Relaxed crystal structures

Mo2S7 (P3), relaxed in r2SCAN+rVV10:
{"group": "P3", "cell": {"a": 6.398, "c": 10.213}, "sites": [["Mo", "1b", "1/3", "2/3", 0], ["Mo", "3d", 0.8336, 0.6671, -0.0012], ["S", "1a", 0, 0, 0.1498], ["S", "1a", 0, 0, 0.8475], ["S", "3d", 0.4998, 0.0011, 0.1508], ["S", "3d", 0.5, -0.0012, 0.8474], ["S", "3d", 0.3296, 0.1101, 0.5431], ["S", "3d", 0.6705, 0.89, 0.4574]]}

MoS4 (Pm), relaxed in r2SCAN+rVV10:
{"group": "Pm", "cell": {"a": 5.492, "b": 13.486, "c": 6.339, "beta": 89.68}, "sites": [["Mo", "1a", 0, 0, 0], ["Mo", "1a", 0.0003, 0, 0.5009], ["Mo", "1a", 0.5002, 0, 0.2501], ["Mo", "1a", 0.5011, 0, 0.7498], ["S", "2c", 0.3334, 0.115, -0.0006], ["S", "2c", 0.3334, 0.1154, 0.5008], ["S", "2c", 0.8341, 0.1154, 0.251], ["S", "2c", 0.8339, 0.1159, 0.7508], ["S", "2c", 0.5001, 0.3329, 0.2125], ["S", "2c", 0.5483, 0.3749, 0.5218], ["S", "2c", 0.1549, 0.3746, 0.126], ["S", "1b", 0.7606, 0.5, 0.5222], ["S", "1b", 0.1843, 0.5, 0.9442]]}

Mo2TeS7 (P1), relaxed in r2SCAN+rVV10:
{"group": "P1", "cell": {"a": 5.502, "b": 13.795, "c": 6.364, "alpha": 95.54, "beta": 90.16, "gamma": 92.07}, "sites": [["Mo", "1a", 0, 0, 0], ["Mo", "1a", -0.0001, -0.0001, 0.5007], ["Mo", "1a", 0.5, -0.0005, 0.2495], ["Mo", "1a", 0.5008, -0.0006, 0.7493], ["S", "1a", 0.3443, 0.1123, 0.022], ["S", "1a", 0.3438, 0.113, 0.5236], ["S", "1a", 0.8437, 0.1129, 0.2743], ["S", "1a", 0.8438, 0.1136, 0.774], ["S", "1a", 0.3227, 0.8865, 0.975], ["S", "1a", 0.3221, 0.8866, 0.4758], ["S", "1a", 0.8241, 0.8865, 0.2264], ["S", "1a", 0.8241, 0.8864, 0.727], ["S", "1a", 0.5234, 0.3228, 0.2669], ["S", "1a", 0.4938, 0.6682, 0.1598], ["S", "1a", 0.5395, 0.6592, 0.4818], ["S", "1a", 0.1426, 0.6276, 0.0876], ["S", "1a", 0.1633, 0.3547, 0.2261], ["S", "1a", 0.6169, 0.3872, 0.5595], ["Te", "1a", 0.8367, 0.5375, 0.5034], ["Te", "1a", 0.1159, 0.4572, 0.9434]]}

WMoS4 (Pmm2), relaxed in r2SCAN+rVV10:
{"group": "Pmm2", "cell": {"a": 3.171, "b": 6.82, "c": 5.492}, "sites": [["Mo", "1a", 0, 0, 0], ["W", "1c", 0.5, 0, 0.5022], ["S", "2g", 0, 0.2284, 0.3349], ["S", "2h", 0.5, 0.2288, 0.8338]]}

MoS4 (P1), relaxed in r2SCAN+rVV10:
{"group": "P1", "cell": {"a": 5.489, "b": 13.447, "c": 6.338, "alpha": 92.27, "beta": 89.85, "gamma": 91.74}, "sites": [["Mo", "1a", 0, 0, 0], ["Mo", "1a", 0.0002, -0.0001, 0.5009], ["Mo", "1a", 0.5001, -0.0003, 0.25], ["Mo", "1a", 0.501, -0.0004, 0.7497], ["S", "1a", 0.3424, 0.1151, 0.0087], ["S", "1a", 0.3421, 0.1157, 0.5103], ["S", "1a", 0.8423, 0.1158, 0.2606], ["S", "1a", 0.8422, 0.1163, 0.7603], ["S", "1a", 0.3244, 0.8841, 0.9895], ["S", "1a", 0.3244, 0.8839, 0.4906], ["S", "1a", 0.8258, 0.884, 0.2409], ["S", "1a", 0.8256, 0.8836, 0.7411], ["S", "1a", 0.5085, 0.3353, 0.2351], ["S", "1a", 0.4902, 0.6643, 0.1901], ["S", "1a", 0.5362, 0.6377, 0.5062], ["S", "1a", 0.144, 0.6164, 0.1081], ["S", "1a", 0.1553, 0.3668, 0.1568], ["S", "1a", 0.5652, 0.3885, 0.5396], ["S", "1a", 0.7631, 0.5204, 0.5269], ["S", "1a", 0.1681, 0.4804, 0.9504]]}

Mo5S16 (P1), relaxed in r2SCAN+rVV10:
{"group": "P1", "cell": {"a": 8.479, "b": 5.479, "c": 10.68, "alpha": 82.49, "beta": 91.51, "gamma": 70.68}, "sites": [["Mo", "1a", 0, 0, 0], ["Mo", "1a", 0.4007, 0.8012, -0.0008], ["Mo", "1a", 0.8003, 0.6003, -0.0007], ["Mo", "1a", 0.2003, 0.3999, -0.0005], ["Mo", "1a", 0.5998, 0.2008, -0.0001], ["S", "1a", 0.0144, 0.2896, 0.1467], ["S", "1a", 0.415, 0.0901, 0.1466], ["S", "1a", 0.8145, 0.8887, 0.1468], ["S", "1a", 0.216, 0.6886, 0.1465], ["S", "1a", 0.6151, 0.4899, 0.1468], ["S", "1a", 0.9861, 0.3777, 0.8523], ["S", "1a", 0.3859, 0.1804, 0.852], ["S", "1a", 0.785, 0.9801, 0.8531], ["S", "1a", 0.1859, 0.7793, 0.8526], ["S", "1a", 0.587, 0.5784, 0.8528], ["S", "1a", 0.202, 1.0432, 0.4405], ["S", "1a", 0.4003, 0.8534, 0.5739], ["S", "1a", 0.6008, 0.7427, 0.468], ["S", "1a", 0.6916, 1.0518, 0.4666], ["S", "1a", 0.9129, 0.8803, 0.573], ["S", "1a", 0.0862, 0.7702, 0.4406]]}
